Relaxed crystal structures

SrCa2BN3 (P4/mmm), relaxed in r2SCAN:
{"group": "P4/mmm", "cell": {"a": 3.679, "c": 8.175}, "sites": [["Sr", "1a", 0, 0, 0], ["Ca", "2h", 0.5, 0.5, 0.2771], ["B", "1b", 0, 0, 0.5], ["N", "1c", 0.5, 0.5, 0], ["N", "2g", 0, 0, 0.3351]]}

Be3BN3 (P63/mmc), relaxed in r2SCAN:
{"group": "P6_3/mmc", "cell": {"a": 2.931, "c": 14.403}, "sites": [["Be", "2b", 0, 0, 0.25], ["Be", "4f", "1/3", "2/3", 0.1336], ["B", "2a", 0, 0, 0], ["N", "4e", 0, 0, 0.0924], ["N", "2c", "1/3", "2/3", 0.25]]}

Be3BN3 (P63/m), relaxed in r2SCAN:
{"group": "P6_3/m", "cell": {"a": 6.727, "c": 2.879}, "sites": [["N", "6h", 0.1451, 0.7176, 0.25], ["Be", "6h", 0.3473, -0.0007, 0.25], ["B", "2c", "1/3", "2/3", 0.25]]}

Be3BN3 (R3c), relaxed in r2SCAN:
{"group": "R3c", "cell": {"a": 8.356, "c": 5.321}, "sites": [["B", "6a", 0, 0, 0.575], ["N", "18b", 0.158, 0.9666, 0.5787], ["Be", "18b", 0.6997, 0.8847, 0.8056]]}

B5CN (C2), relaxed in r2SCAN:
{"group": "C2", "cell": {"a": 9.318, "b": 5.353, "c": 5.086, "beta": 129.68}, "sites": [["B", "4c", 0.0065, 0, 0.342], ["B", "4c", 0.1749, 0.1663, 0.3538], ["C", "4c", 0.1649, 0.8417, 0.3328], ["B", "4c", 0.2086, 0.0027, 0.0881], ["B", "4c", 0.9381, 0.2675, 0.0769], ["B", "4c", 0.9389, 0.7348, 0.0853], ["N", "4c", 0.3786, 0.0021, 0.1296]]}

B4C3 (P63/m), relaxed in r2SCAN:
{"group": "P6_3/m", "cell": {"a": 6.816, "c": 2.725}, "sites": [["C", "6h", 0.1527, 0.7519, 0.25], ["B", "6h", 0.3245, 0.0191, 0.25], ["B", "2c", "1/3", "2/3", 0.25]]}

B4C3 (I-43d), relaxed in r2SCAN:
{"group": "I-43d", "cell": {"a": 5.916}, "sites": [["C", "12b", 0.875, 0, 0.25], ["B", "16c", 0.2903, 0.2903, 0.2903]]}
